Relaxed structures from a DFT study of C2 adsorbed on Al-terminated Al3Ti(110)

They can include metastable forms and reference structures, such as a clean host or a free molecule. Learned potentials proposed many of the starting structures, and made any amorphous part.

A slab (Al66C2Ti18), relaxed in rev-vdW-DF2 with the first 48 atoms held:
86
Lattice="10.842 0 0 -2.7105 12.9145 0 0 0 22.5" pbc="T T F"
Al 1.355 2.152 6
Al 4.066 2.152 6
Al 6.776 2.152 6
Al 9.487 2.152 6
Al -1.355 6.457 6
Al 1.355 6.457 6
Al 4.066 6.457 6
Al 6.776 6.457 6
Al -1.355 10.762 6
Al 1.355 10.762 6
Al 4.066 10.762 6
Al 6.776 10.762 6
Al 0 0 7.355
Ti 2.711 0 7.355
Al 5.421 0 7.355
Ti 8.132 0 7.355
Ti 0 4.305 7.355
Al 2.71 4.305 7.355
Ti 5.421 4.305 7.355
Al 8.132 4.305 7.355
Al 0 8.61 7.355
Ti 2.711 8.61 7.355
Al 5.421 8.61 7.355
Ti 8.131 8.61 7.355
Al 1.355 2.152 8.71
Al 4.066 2.152 8.71
Al 6.776 2.152 8.71
Al 9.487 2.152 8.71
Al -1.355 6.457 8.71
Al 1.355 6.457 8.71
Al 4.066 6.457 8.71
Al 6.776 6.457 8.71
Al -1.355 10.762 8.71
Al 1.355 10.762 8.71
Al 4.066 10.762 8.71
Al 6.776 10.762 8.71
Ti 0 0 10.066
Al 2.711 0 10.066
Ti 5.421 0 10.066
Al 8.132 0 10.066
Al 0 4.305 10.066
Ti 2.71 4.305 10.066
Al 5.421 4.305 10.066
Ti 8.132 4.305 10.066
Ti 0 8.61 10.066
Al 2.711 8.61 10.066
Ti 5.421 8.61 10.066
Al 8.131 8.61 10.066
Al 1.353 2.146 11.41
Al 4.065 2.152 11.413
Al 6.778 2.159 11.409
Al 9.486 2.153 11.407
Al 6.79 6.433 11.435
Al 9.473 6.433 11.434
Al 1.355 6.456 11.4
Al 4.065 6.455 11.403
Al -1.369 10.787 11.435
Al 1.355 10.764 11.403
Al 4.065 10.764 11.4
Al 6.79 10.787 11.434
Ti 2.711 8.61 12.736
Ti 8.131 8.61 12.692
Ti -0.005 4.326 12.807
Ti 5.425 4.33 12.811
Al 0.067 8.611 12.802
Al 5.354 8.609 12.803
Ti -0.005 12.89 12.811
Ti 5.426 12.894 12.807
Al 5.423 0.015 12.992
Al 2.708 4.29 12.992
Al 8.133 4.386 13.044
Al 8.13 12.834 13.044
Al 9.487 2.152 14.049
Al 1.343 2.135 14.059
Al 4.066 2.152 14.072
Al 6.788 2.17 14.059
Al 1.372 6.483 14.056
Al 4.047 6.484 14.059
Al 1.374 10.735 14.059
Al 4.049 10.737 14.056
Al -1.315 6.519 14.185
Al 6.737 6.519 14.189
Al -1.315 10.701 14.188
Al 6.737 10.7 14.186
C 8.131 7.911 14.724
C 8.133 9.308 14.724

A slab (Al66C2Ti18), relaxed in rev-vdW-DF2 with the first 48 atoms held:
86
Lattice="10.842 0 0 -2.7105 12.9145 0 0 0 22.5" pbc="T T F"
Al 1.355 2.152 6
Al 4.066 2.152 6
Al 6.776 2.152 6
Al 9.487 2.152 6
Al -1.355 6.457 6
Al 1.355 6.457 6
Al 4.066 6.457 6
Al 6.776 6.457 6
Al -1.355 10.762 6
Al 1.355 10.762 6
Al 4.066 10.762 6
Al 6.776 10.762 6
Al 0 0 7.355
Ti 2.711 0 7.355
Al 5.421 0 7.355
Ti 8.132 0 7.355
Ti 0 4.305 7.355
Al 2.71 4.305 7.355
Ti 5.421 4.305 7.355
Al 8.132 4.305 7.355
Al 0 8.61 7.355
Ti 2.711 8.61 7.355
Al 5.421 8.61 7.355
Ti 8.131 8.61 7.355
Al 1.355 2.152 8.71
Al 4.066 2.152 8.71
Al 6.776 2.152 8.71
Al 9.487 2.152 8.71
Al -1.355 6.457 8.71
Al 1.355 6.457 8.71
Al 4.066 6.457 8.71
Al 6.776 6.457 8.71
Al -1.355 10.762 8.71
Al 1.355 10.762 8.71
Al 4.066 10.762 8.71
Al 6.776 10.762 8.71
Ti 0 0 10.066
Al 2.711 0 10.066
Ti 5.421 0 10.066
Al 8.132 0 10.066
Al 0 4.305 10.066
Ti 2.71 4.305 10.066
Al 5.421 4.305 10.066
Ti 8.132 4.305 10.066
Ti 0 8.61 10.066
Al 2.711 8.61 10.066
Ti 5.421 8.61 10.066
Al 8.131 8.61 10.066
Al 4.079 2.129 11.434
Al 6.762 2.128 11.434
Al 1.355 2.15 11.403
Al 9.487 2.151 11.4
Al -1.355 6.46 11.403
Al 1.355 6.46 11.4
Al 4.079 6.483 11.434
Al 6.763 6.482 11.435
Al -1.355 10.763 11.413
Al 1.357 10.769 11.409
Al 4.066 10.762 11.407
Al 6.774 10.756 11.41
Ti 0 4.305 12.736
Ti 5.421 4.305 12.693
Ti 2.715 0.025 12.811
Ti 8.126 0.021 12.806
Al 2.643 4.304 12.802
Al 8.199 4.307 12.801
Ti 2.716 8.589 12.807
Ti 8.127 8.585 12.811
Al 5.422 0.081 13.045
Al 5.419 8.528 13.043
Al 0.003 8.623 12.991
Al 8.128 12.899 12.993
Al 4.065 10.763 14.049
Al 1.336 2.179 14.059
Al 9.503 2.178 14.056
Al -1.337 6.43 14.059
Al 1.339 6.432 14.055
Al 6.764 10.745 14.059
Al -1.355 10.762 14.072
Al 1.367 10.78 14.059
Al 4.025 2.213 14.19
Al 6.816 2.214 14.186
Al 4.026 6.395 14.186
Al 6.816 6.395 14.189
C 5.418 3.607 14.725
C 5.421 5.004 14.726
